Relaxed structures from a DFT study of the reaction CH3* + H* → CH4(g) (recombinative desorption) at the two atoms of one dimer (Si-CH3 and Si-H) on otherwise clean Si(001)-2×1

They can include metastable forms and reference structures, such as a clean host or a free molecule. Learned potentials proposed many of the starting structures, and made any amorphous part.

A slab (CH36Si112), relaxed in r2SCAN+rVV10 with the first 64 atoms held:
149
Lattice="15.3748 0 0 0 15.3748 0 0 0 25" pbc="T T F"
H 1.922 0.789 6
H 5.766 0.789 6
H 9.609 0.789 6
H 13.453 0.789 6
H 1.922 3.055 6
H 5.766 3.055 6
H 9.609 3.055 6
H 13.453 3.055 6
H 1.922 4.633 6
H 5.766 4.633 6
H 9.609 4.633 6
H 13.453 4.633 6
H 1.922 6.899 6
H 5.766 6.899 6
H 9.609 6.899 6
H 13.453 6.899 6
H 1.922 8.476 6
H 5.766 8.476 6
H 9.609 8.476 6
H 13.453 8.476 6
H 1.922 10.742 6
H 5.766 10.742 6
H 9.609 10.742 6
H 13.453 10.742 6
H 1.922 12.32 6
H 5.766 12.32 6
H 9.609 12.32 6
H 13.453 12.32 6
H 1.922 14.586 6
H 5.766 14.586 6
H 9.609 14.586 6
H 13.453 14.586 6
Si 1.922 1.922 6.968
Si 5.766 1.922 6.968
Si 9.609 1.922 6.968
Si 13.453 1.922 6.968
Si 1.922 5.766 6.968
Si 5.766 5.766 6.968
Si 9.609 5.766 6.968
Si 13.453 5.766 6.968
Si 1.922 9.609 6.968
Si 5.766 9.609 6.968
Si 9.609 9.609 6.968
Si 13.453 9.609 6.968
Si 1.922 13.453 6.968
Si 5.766 13.453 6.968
Si 9.609 13.453 6.968
Si 13.453 13.453 6.968
Si 0 1.922 8.327
Si 3.844 1.922 8.327
Si 7.687 1.922 8.327
Si 11.531 1.922 8.327
Si 0 5.766 8.327
Si 3.844 5.766 8.327
Si 7.687 5.766 8.327
Si 11.531 5.766 8.327
Si 0 9.609 8.327
Si 3.844 9.609 8.327
Si 7.687 9.609 8.327
Si 11.531 9.609 8.327
Si 0 13.453 8.327
Si 3.844 13.453 8.327
Si 7.687 13.453 8.327
Si 11.531 13.453 8.327
Si 3.861 0 9.688
Si 7.623 0 9.682
Si 11.545 0 9.686
Si 15.31 0 9.681
Si 3.905 3.842 9.679
Si 7.673 3.842 9.686
Si 11.587 3.845 9.688
Si 15.354 3.843 9.685
Si 3.86 7.687 9.684
Si 7.629 7.687 9.678
Si 11.558 7.687 9.678
Si 15.312 7.687 9.681
Si 3.905 11.533 9.679
Si 7.673 11.532 9.686
Si 11.587 11.53 9.688
Si 15.355 11.531 9.686
Si 1.889 0 10.941
Si 9.575 0 10.943
Si 1.952 3.844 10.938
Si 1.891 7.687 10.94
Si 9.589 7.687 10.924
Si 1.952 11.531 10.938
Si 9.633 3.85 10.958
Si 9.634 11.525 10.958
Si 5.739 0 11.145
Si 13.424 0 11.141
Si 5.792 3.836 11.134
Si 13.478 3.847 11.144
Si 5.742 7.687 11.134
Si 13.431 7.687 11.143
Si 5.792 11.538 11.134
Si 13.478 11.528 11.144
Si 1.922 1.923 12.266
Si 9.608 1.919 12.276
Si 1.923 5.764 12.266
Si 9.644 5.782 12.262
Si 1.923 9.61 12.265
Si 9.644 9.593 12.261
Si 1.922 13.452 12.266
Si 9.608 13.456 12.277
Si 13.455 1.921 12.549
Si 5.759 5.76 12.533
Si 5.759 9.614 12.533
Si 13.455 13.453 12.549
Si 5.769 1.921 12.556
Si 13.446 5.765 12.554
Si 13.446 9.609 12.555
Si 5.77 13.453 12.555
Si 0.107 1.815 13.803
Si 7.795 1.804 13.819
Si 3.737 2.029 13.802
Si 11.43 2.021 13.806
Si 3.74 5.655 13.799
Si 11.413 5.72 13.799
Si 7.799 5.815 13.758
Si 0.105 5.87 13.798
Si 0.105 9.502 13.798
Si 7.799 9.559 13.757
Si 3.74 9.721 13.799
Si 11.413 9.655 13.799
Si 3.738 13.347 13.802
Si 11.43 13.354 13.808
Si 0.107 13.557 13.802
Si 7.794 13.571 13.82
Si 2.848 0 14.534
Si 10.541 0 14.55
Si 0.992 3.845 14.536
Si 8.72 3.816 14.529
Si 2.86 7.688 14.528
Si 0.993 11.528 14.536
Si 8.719 11.559 14.529
Si 8.458 7.687 15.045
Si 10.863 7.688 14.981
Si 10.93 3.863 15.221
Si 10.93 11.512 15.221
Si 0.626 -0.001 15.26
Si 8.316 0 15.284
Si 3.218 3.843 15.262
Si 0.638 7.686 15.25
Si 3.219 11.533 15.263
H 11.371 7.688 16.386
H 6.65 7.691 16.757
C 7.741 7.689 16.786
H 8.071 6.803 17.332
H 8.075 8.573 17.332

A slab (CH36Si112), relaxed in r2SCAN+rVV10 with the first 64 atoms held:
149
Lattice="15.3748 0 0 0 15.3748 0 0 0 25" pbc="T T F"
H 1.922 0.789 6
H 5.766 0.789 6
H 9.609 0.789 6
H 13.453 0.789 6
H 1.922 3.055 6
H 5.766 3.055 6
H 9.609 3.055 6
H 13.453 3.055 6
H 1.922 4.633 6
H 5.766 4.633 6
H 9.609 4.633 6
H 13.453 4.633 6
H 1.922 6.899 6
H 5.766 6.899 6
H 9.609 6.899 6
H 13.453 6.899 6
H 1.922 8.476 6
H 5.766 8.476 6
H 9.609 8.476 6
H 13.453 8.476 6
H 1.922 10.742 6
H 5.766 10.742 6
H 9.609 10.742 6
H 13.453 10.742 6
H 1.922 12.32 6
H 5.766 12.32 6
H 9.609 12.32 6
H 13.453 12.32 6
H 1.922 14.586 6
H 5.766 14.586 6
H 9.609 14.586 6
H 13.453 14.586 6
Si 1.922 1.922 6.968
Si 5.766 1.922 6.968
Si 9.609 1.922 6.968
Si 13.453 1.922 6.968
Si 1.922 5.766 6.968
Si 5.766 5.766 6.968
Si 9.609 5.766 6.968
Si 13.453 5.766 6.968
Si 1.922 9.609 6.968
Si 5.766 9.609 6.968
Si 9.609 9.609 6.968
Si 13.453 9.609 6.968
Si 1.922 13.453 6.968
Si 5.766 13.453 6.968
Si 9.609 13.453 6.968
Si 13.453 13.453 6.968
Si 0 1.922 8.327
Si 3.844 1.922 8.327
Si 7.687 1.922 8.327
Si 11.531 1.922 8.327
Si 0 5.766 8.327
Si 3.844 5.766 8.327
Si 7.687 5.766 8.327
Si 11.531 5.766 8.327
Si 0 9.609 8.327
Si 3.844 9.609 8.327
Si 7.687 9.609 8.327
Si 11.531 9.609 8.327
Si 0 13.453 8.327
Si 3.844 13.453 8.327
Si 7.687 13.453 8.327
Si 11.531 13.453 8.327
Si 3.908 0 9.681
Si 7.673 0 9.686
Si 11.595 0 9.682
Si 15.357 0 9.687
Si 3.864 3.843 9.686
Si 7.631 3.845 9.688
Si 11.545 3.842 9.687
Si 15.313 3.842 9.68
Si 3.907 7.687 9.681
Si 7.661 7.687 9.678
Si 11.591 7.687 9.677
Si 15.359 7.687 9.685
Si 3.864 11.531 9.686
Si 7.63 11.53 9.688
Si 11.545 11.532 9.687
Si 15.313 11.533 9.68
Si 1.954 0 10.94
Si 9.643 0 10.942
Si 1.892 3.843 10.939
Si 1.954 7.687 10.939
Si 9.631 7.688 10.923
Si 1.892 11.531 10.939
Si 9.584 3.849 10.958
Si 9.584 11.525 10.958
Si 5.794 0 11.14
Si 13.479 0 11.146
Si 5.74 3.846 11.143
Si 13.426 3.837 11.136
Si 5.788 7.688 11.142
Si 13.477 7.688 11.135
Si 5.74 11.528 11.143
Si 13.426 11.538 11.136
Si 1.921 1.922 12.267
Si 9.609 1.918 12.277
Si 1.923 5.765 12.265
Si 9.576 5.782 12.26
Si 1.922 9.61 12.266
Si 9.576 9.592 12.26
Si 1.921 13.453 12.266
Si 9.609 13.456 12.276
Si 5.763 1.921 12.548
Si 13.463 5.761 12.536
Si 13.462 9.614 12.536
Si 5.763 13.454 12.549
Si 13.448 1.922 12.557
Si 5.775 5.765 12.553
Si 5.775 9.61 12.552
Si 13.448 13.453 12.557
Si 3.736 1.816 13.803
Si 11.422 1.803 13.82
Si 0.106 2.029 13.803
Si 7.787 2.02 13.808
Si 0.108 5.654 13.801
Si 7.808 5.73 13.797
Si 11.421 5.808 13.758
Si 3.741 5.873 13.797
Si 3.742 9.504 13.796
Si 7.808 9.644 13.797
Si 11.42 9.567 13.759
Si 0.108 9.719 13.802
Si 0.106 13.345 13.803
Si 7.788 13.354 13.807
Si 3.736 13.561 13.803
Si 11.421 13.572 13.82
Si 0.992 -0.001 14.536
Si 2.854 3.847 14.536
Si 10.494 3.814 14.534
Si 0.988 7.687 14.533
Si 2.853 11.53 14.534
Si 10.493 11.562 14.535
Si 8.677 0 14.551
Si 8.32 7.687 15.022
Si 10.731 7.688 15.008
Si 8.283 3.866 15.217
Si 8.282 11.508 15.218
Si 3.215 0.001 15.262
Si 10.903 0 15.286
Si 0.629 3.842 15.264
Si 3.213 7.689 15.253
Si 0.629 11.532 15.264
H 11.317 7.688 16.381
H 6.547 7.688 16.749
C 7.64 7.687 16.777
H 7.967 6.799 17.32
H 7.969 8.574 17.321

A slab (H32Si112), relaxed in r2SCAN+rVV10 with the first 64 atoms held:
144
Lattice="15.3748 0 0 0 15.3748 0 0 0 25" pbc="T T F"
H 1.922 0.789 6
H 5.766 0.789 6
H 9.609 0.789 6
H 13.453 0.789 6
H 1.922 3.055 6
H 5.766 3.055 6
H 9.609 3.055 6
H 13.453 3.055 6
H 1.922 4.633 6
H 5.766 4.633 6
H 9.609 4.633 6
H 13.453 4.633 6
H 1.922 6.899 6
H 5.766 6.899 6
H 9.609 6.899 6
H 13.453 6.899 6
H 1.922 8.476 6
H 5.766 8.476 6
H 9.609 8.476 6
H 13.453 8.476 6
H 1.922 10.742 6
H 5.766 10.742 6
H 9.609 10.742 6
H 13.453 10.742 6
H 1.922 12.32 6
H 5.766 12.32 6
H 9.609 12.32 6
H 13.453 12.32 6
H 1.922 14.586 6
H 5.766 14.586 6
H 9.609 14.586 6
H 13.453 14.586 6
Si 1.922 1.922 6.968
Si 5.766 1.922 6.968
Si 9.609 1.922 6.968
Si 13.453 1.922 6.968
Si 1.922 5.766 6.968
Si 5.766 5.766 6.968
Si 9.609 5.766 6.968
Si 13.453 5.766 6.968
Si 1.922 9.609 6.968
Si 5.766 9.609 6.968
Si 9.609 9.609 6.968
Si 13.453 9.609 6.968
Si 1.922 13.453 6.968
Si 5.766 13.453 6.968
Si 9.609 13.453 6.968
Si 13.453 13.453 6.968
Si 0 1.922 8.327
Si 3.844 1.922 8.327
Si 7.687 1.922 8.327
Si 11.531 1.922 8.327
Si 0 5.766 8.327
Si 3.844 5.766 8.327
Si 7.687 5.766 8.327
Si 11.531 5.766 8.327
Si 0 9.609 8.327
Si 3.844 9.609 8.327
Si 7.687 9.609 8.327
Si 11.531 9.609 8.327
Si 0 13.453 8.327
Si 3.844 13.453 8.327
Si 7.687 13.453 8.327
Si 11.531 13.453 8.327
Si 3.895 0 9.674
Si 7.664 0 9.675
Si 11.587 0 9.682
Si 15.351 0 9.685
Si 3.866 3.843 9.687
Si 7.642 3.845 9.69
Si 11.553 3.843 9.684
Si 15.316 3.842 9.679
Si 3.9 7.687 9.678
Si 7.668 7.687 9.684
Si 11.573 7.687 9.693
Si 15.351 7.687 9.685
Si 3.866 11.531 9.687
Si 7.642 11.53 9.69
Si 11.553 11.532 9.684
Si 15.316 11.533 9.679
Si 1.947 0 10.938
Si 9.623 0 10.932
Si 1.894 3.842 10.94
Si 1.947 7.687 10.938
Si 1.895 11.532 10.94
Si 9.597 3.849 10.959
Si 9.616 7.687 10.967
Si 9.597 11.526 10.959
Si 5.781 0 11.117
Si 13.476 0 11.143
Si 5.749 3.844 11.141
Si 13.434 3.835 11.137
Si 5.783 7.687 11.131
Si 13.471 7.688 11.142
Si 5.749 11.53 11.141
Si 13.434 11.54 11.137
Si 1.921 1.92 12.267
Si 9.645 1.916 12.26
Si 1.924 5.766 12.265
Si 9.614 5.765 12.292
Si 1.924 9.608 12.265
Si 9.614 9.61 12.292
Si 1.921 13.454 12.266
Si 9.646 13.459 12.259
Si 5.748 1.909 12.533
Si 5.751 5.77 12.546
Si 13.474 5.758 12.54
Si 5.751 9.605 12.546
Si 13.474 9.617 12.539
Si 5.748 13.465 12.533
Si 13.451 1.917 12.555
Si 13.451 13.457 12.555
Si 3.734 1.809 13.804
Si 11.42 1.821 13.801
Si 7.786 1.937 13.759
Si 0.106 2.026 13.802
Si 0.115 5.653 13.803
Si 7.779 5.758 13.786
Si 11.451 5.759 13.781
Si 3.732 5.878 13.804
Si 3.733 9.499 13.803
Si 7.78 9.616 13.786
Si 11.45 9.616 13.781
Si 0.114 9.72 13.803
Si 0.107 13.347 13.801
Si 7.786 13.437 13.759
Si 3.733 13.567 13.804
Si 11.42 13.555 13.801
Si 0.992 -0.001 14.538
Si 2.857 3.843 14.534
Si 0.99 7.687 14.537
Si 2.857 11.533 14.534
Si 8.786 0 14.552
Si 8.475 3.836 14.911
Si 10.795 3.805 14.861
Si 8.462 7.687 14.894
Si 10.792 7.687 14.913
Si 8.476 11.538 14.912
Si 10.795 11.57 14.862
Si 3.217 0.001 15.271
Si 10.995 0 15.271
Si 0.636 3.839 15.261
Si 3.213 7.688 15.267
Si 0.636 11.534 15.26

A slab (H32Si112), relaxed in r2SCAN+rVV10 with the first 64 atoms held:
144
Lattice="15.3748 0 0 0 15.3748 0 0 0 25" pbc="T T F"
H 1.922 0.789 6
H 5.766 0.789 6
H 9.609 0.789 6
H 13.453 0.789 6
H 1.922 3.055 6
H 5.766 3.055 6
H 9.609 3.055 6
H 13.453 3.055 6
H 1.922 4.633 6
H 5.766 4.633 6
H 9.609 4.633 6
H 13.453 4.633 6
H 1.922 6.899 6
H 5.766 6.899 6
H 9.609 6.899 6
H 13.453 6.899 6
H 1.922 8.476 6
H 5.766 8.476 6
H 9.609 8.476 6
H 13.453 8.476 6
H 1.922 10.742 6
H 5.766 10.742 6
H 9.609 10.742 6
H 13.453 10.742 6
H 1.922 12.32 6
H 5.766 12.32 6
H 9.609 12.32 6
H 13.453 12.32 6
H 1.922 14.586 6
H 5.766 14.586 6
H 9.609 14.586 6
H 13.453 14.586 6
Si 1.922 1.922 6.968
Si 5.766 1.922 6.968
Si 9.609 1.922 6.968
Si 13.453 1.922 6.968
Si 1.922 5.766 6.968
Si 5.766 5.766 6.968
Si 9.609 5.766 6.968
Si 13.453 5.766 6.968
Si 1.922 9.609 6.968
Si 5.766 9.609 6.968
Si 9.609 9.609 6.968
Si 13.453 9.609 6.968
Si 1.922 13.453 6.968
Si 5.766 13.453 6.968
Si 9.609 13.453 6.968
Si 13.453 13.453 6.968
Si 0 1.922 8.327
Si 3.844 1.922 8.327
Si 7.687 1.922 8.327
Si 11.531 1.922 8.327
Si 0 5.766 8.327
Si 3.844 5.766 8.327
Si 7.687 5.766 8.327
Si 11.531 5.766 8.327
Si 0 9.609 8.327
Si 3.844 9.609 8.327
Si 7.687 9.609 8.327
Si 11.531 9.609 8.327
Si 0 13.453 8.327
Si 3.844 13.453 8.327
Si 7.687 13.453 8.327
Si 11.531 13.453 8.327
Si 3.908 0 9.68
Si 7.674 0 9.686
Si 11.596 0 9.682
Si 15.358 0 9.687
Si 3.862 3.843 9.684
Si 7.628 3.843 9.683
Si 11.548 3.841 9.682
Si 15.315 3.842 9.679
Si 3.909 7.687 9.684
Si 7.667 7.687 9.686
Si 11.58 7.687 9.688
Si 15.356 7.687 9.686
Si 3.862 11.532 9.684
Si 7.628 11.532 9.683
Si 11.548 11.534 9.681
Si 15.314 11.533 9.679
Si 1.955 0 10.94
Si 9.644 0 10.944
Si 1.892 3.843 10.939
Si 9.585 3.84 10.942
Si 1.953 7.687 10.94
Si 1.892 11.532 10.939
Si 9.585 11.534 10.942
Si 9.626 7.687 10.957
Si 5.793 0 11.14
Si 13.48 0 11.145
Si 5.738 3.843 11.141
Si 13.428 3.835 11.133
Si 5.793 7.687 11.149
Si 13.473 7.688 11.139
Si 5.738 11.532 11.141
Si 13.428 11.54 11.133
Si 1.921 1.922 12.267
Si 9.608 1.92 12.271
Si 1.922 5.764 12.265
Si 9.574 5.759 12.271
Si 1.922 9.61 12.266
Si 9.574 9.616 12.271
Si 1.921 13.453 12.266
Si 9.607 13.454 12.27
Si 5.762 1.92 12.548
Si 13.47 5.756 12.536
Si 13.469 9.619 12.536
Si 5.762 13.455 12.548
Si 13.45 1.922 12.555
Si 5.765 5.759 12.555
Si 5.765 9.616 12.554
Si 13.45 13.453 12.556
Si 3.736 1.815 13.804
Si 11.422 1.8 13.813
Si 0.106 2.03 13.804
Si 7.788 2.02 13.803
Si 0.111 5.652 13.803
Si 7.793 5.657 13.803
Si 11.433 5.778 13.764
Si 3.735 5.872 13.801
Si 3.736 9.504 13.801
Si 11.433 9.598 13.765
Si 0.11 9.722 13.804
Si 7.792 9.717 13.804
Si 0.107 13.344 13.803
Si 7.788 13.353 13.803
Si 3.735 13.562 13.804
Si 11.422 13.575 13.813
Si 0.99 0 14.537
Si 8.68 -0.001 14.534
Si 2.85 3.844 14.537
Si 10.488 3.797 14.544
Si 0.987 7.687 14.533
Si 2.851 11.532 14.537
Si 10.487 11.579 14.544
Si 8.404 7.687 14.794
Si 10.704 7.688 14.899
Si 3.214 0.001 15.263
Si 10.902 0 15.279
Si 0.627 3.841 15.269
Si 8.275 3.834 15.264
Si 3.209 7.688 15.258
Si 0.628 11.533 15.268
Si 8.273 11.54 15.265
